Relaxed surfaces of Mg4GeS2 (Fd-3m)

Miller indices refer to the conventional cell with roughly a = 10.9 Å. A slab's termination, or an adsorbate's site, needn't be the most stable one. Unless it was free, the lattice is the bulk crystal's, which may come from another functional.

A (311) slab (8 Ge, 32 Mg and 16 S atoms), relaxed in r2SCAN with the first 29 atoms held:
56
Lattice="7.6387 0 0 -3.8194 12.6674 0 0 0 29.2438" pbc="T T F"
S -1.91 7.485 11.365
Mg -0.125 9.25 12.099
Mg 3.944 9.25 12.099
Mg 5.729 3.03 12.152
Mg 1.91 2.954 12.312
Ge 5.729 0.576 12.586
S 0 4.606 12.993
S 3.819 4.606 12.993
S -1.91 10.94 12.993
Ge 1.91 8.637 13.4
Mg 5.729 6.258 13.674
Mg 1.91 6.183 13.834
Mg -3.694 12.63 13.888
Mg -0.125 12.63 13.888
S 1.91 1.727 14.622
Mg 0.125 3.492 15.356
Mg 3.694 3.492 15.356
Mg -1.91 9.939 15.41
Mg 1.91 9.864 15.57
Ge -1.91 7.485 15.843
S 1.91 5.182 16.251
S 0 11.516 16.251
S 3.819 11.516 16.251
Ge 5.729 2.879 16.658
Mg 1.91 0.5 16.932
Mg 5.729 0.425 17.091
Mg 0.125 6.872 17.145
Mg 3.694 6.872 17.145
S 1.91 8.637 17.879
S 5.729 0.509 8.234
Mg 1.91 3.871 8.883
Ge 1.91 6.295 9.054
Mg 1.91 8.777 9.344
Mg -0.456 1.924 9.362
Mg 4.276 1.924 9.362
S 5.729 3.984 9.868
S 0.065 10.268 9.879
S 3.754 10.268 9.879
Ge 1.91 1.61 10.152
Mg -1.91 11.635 10.151
Mg 1.91 11.839 10.293
Mg -0.175 5.854 10.519
Mg 3.995 5.854 10.519
Mg 5.729 5.019 17.99
Mg -0.021 10.142 18.526
Mg 3.841 10.142 18.526
Mg 1.91 4.565 18.849
Mg -0.495 2.154 18.908
Mg 4.314 2.154 18.908
Ge 1.91 1.965 19.15
S -0.109 5.815 19.399
S 3.928 5.815 19.399
S 5.729 0.211 19.485
Mg -1.91 7.443 19.922
Ge -1.91 9.93 20.297
Mg -1.91 12.4 20.336

A (310) slab (12 Ge, 48 Mg and 24 S atoms), relaxed in r2SCAN with the first 34 atoms held:
84
Lattice="10.8028 0 0 0 17.0808 0 0 0 26.5002" pbc="T T F"
S 5.401 3.416 11.542
Mg 2.789 3.528 11.486
S 0 11.957 11.542
Mg 2.612 12.068 11.486
Mg 8.014 3.304 11.598
Mg 8.191 11.845 11.598
Mg 5.313 5.922 12.284
Mg 0.088 14.463 12.284
Ge 1.35 1.708 12.396
S 2.701 5.978 12.396
Ge 4.051 10.248 12.396
S 2.701 14.519 12.396
Mg 0.088 6.034 12.508
Mg 5.313 14.575 12.508
Mg 8.014 0.112 13.194
Mg 8.191 8.652 13.194
S 5.401 0 13.25
Mg 2.612 8.429 13.306
S 0 8.54 13.25
Mg 2.789 16.969 13.306
Mg 5.49 2.506 13.992
Mg 10.714 11.047 13.992
S 8.102 2.562 14.104
Ge 6.752 6.832 14.104
S 8.102 11.102 14.104
Ge 9.452 15.373 14.104
Mg 10.714 2.618 14.216
Mg 5.49 11.158 14.216
Mg 2.612 5.236 14.902
Mg 2.789 13.776 14.902
Mg 8.191 5.012 15.014
S 0 5.124 14.958
Mg 8.014 13.553 15.014
S 5.401 13.665 14.958
S 0.176 1.56 8.175
Mg 2.243 10.592 8.334
Mg 2.571 1.697 8.389
Ge 4.316 16.97 8.712
Mg 10.378 6.835 8.847
Mg 4.914 14.544 8.999
Mg 0.32 3.701 9.071
S 2.694 4.126 9.084
Ge 1.447 8.414 9.092
S 3.295 12.558 9.076
Mg 3.026 6.479 9.754
S 5.448 6.848 9.974
S 10.771 15.416 10.032
Mg 8.376 15.549 10.115
Mg 2.353 16.01 10.117
Mg 10.578 0.783 10.432
Mg 5.207 11.655 10.388
Ge 9.556 5.067 10.528
Mg 7.756 6.794 10.602
Ge 6.774 13.659 10.573
Mg 5.478 0.977 10.724
S 8.07 0.837 10.835
S 8.106 9.35 10.787
Mg 10.713 9.513 10.861
Mg 5.722 8.739 11.408
Mg 0.321 16.882 15.092
Mg 5.312 16.108 15.639
S 2.669 7.704 15.665
S 2.705 16.271 15.713
Mg 0.077 7.564 15.777
Mg 2.355 1.746 15.898
Ge 1.372 11.962 15.928
Ge 4.155 3.473 15.972
Mg 5.177 7.758 16.069
Mg 10.608 13.966 16.112
Mg 7.755 9.611 16.383
Mg 2.974 10.072 16.385
S 0.046 1.692 16.526
S 5.37 10.205 16.469
Mg 8.427 2.062 16.747
Ge 6.848 0.126 17.408
S 8.095 4.415 17.416
Mg 5.721 4.84 17.429
S 8.697 13.064 17.424
Mg 10.315 11.077 17.502
Mg 4.977 1.705 17.653
Ge 9.718 8.651 17.788
Mg 7.972 6.843 18.111
Mg 7.644 15.029 18.166
S 5.577 6.98 18.325

A (211) slab (10 Ge, 40 Mg and 20 S atoms), relaxed in r2SCAN with the first 22 atoms held:
70
Lattice="7.6387 0 0 0 18.711 0 0 0 25.49" pbc="T T F"
Mg 1.91 7.847 10.684
S 0 9.356 11.642
S 3.819 9.356 11.642
Mg 3.944 14.084 11.57
Mg 7.514 14.084 11.57
Mg 0.125 4.627 11.715
Mg 3.694 4.627 11.715
Mg 5.729 10.864 12.601
Mg 1.91 1.712 12.745
S 1.91 6.237 12.745
Mg 1.91 10.762 12.745
Ge 1.91 13.254 12.745
S 5.729 15.593 12.745
Ge 1.91 17.931 12.745
Mg 5.729 1.61 12.889
S 0 3.119 13.848
S 3.819 3.119 13.848
Mg 0.125 7.847 13.775
Mg 3.694 7.847 13.775
Mg 3.944 17.101 13.92
Mg 7.514 17.101 13.92
Mg 1.91 4.627 14.806
S 7.228 3.225 7.445
Ge 1.817 11.679 7.371
Mg 0.358 9.461 7.973
S 5.603 8.816 8.141
Mg 3.273 9.594 8.067
Ge 1.868 7.255 8.162
Mg 4.336 6.617 8.385
Mg 0.186 5.325 8.457
Mg 4.346 17.889 8.48
S 2.073 18.536 8.549
Mg 0.132 12.813 8.935
Mg 3.508 12.877 8.914
Mg 0.489 1.621 8.977
Mg 5.563 3.129 9.169
S 3.988 15.545 9.431
S 0.081 15.296 9.489
Ge 5.831 0.661 10.267
Mg 1.89 16.683 10.282
Ge 5.73 5.509 10.372
Mg 5.771 8.198 10.516
Mg 6.022 16.696 10.541
Mg 3.2 0.745 10.565
S 1.944 3.053 10.64
S 5.689 12.486 10.585
S 1.944 9.421 14.85
Mg 3.2 11.729 14.925
Mg 6.022 14.489 14.949
S 5.689 18.699 14.905
Mg 5.771 4.276 14.974
Ge 5.73 6.965 15.118
Ge 5.831 11.813 15.223
Mg 1.89 14.502 15.208
S 0.081 15.889 16.001
S 3.988 15.64 16.059
Mg 5.563 9.345 16.321
Mg 0.489 10.853 16.513
Mg 3.508 18.308 16.576
Mg 0.132 18.372 16.555
S 2.073 12.649 16.941
Mg 0.186 7.149 17.033
Mg 4.346 13.296 17.01
Mg 4.336 5.857 17.105
S 5.603 3.658 17.349
Ge 1.868 5.219 17.328
Mg 3.273 2.88 17.423
Mg 0.358 3.013 17.517
S 7.228 9.249 18.045
Ge 1.817 0.795 18.119
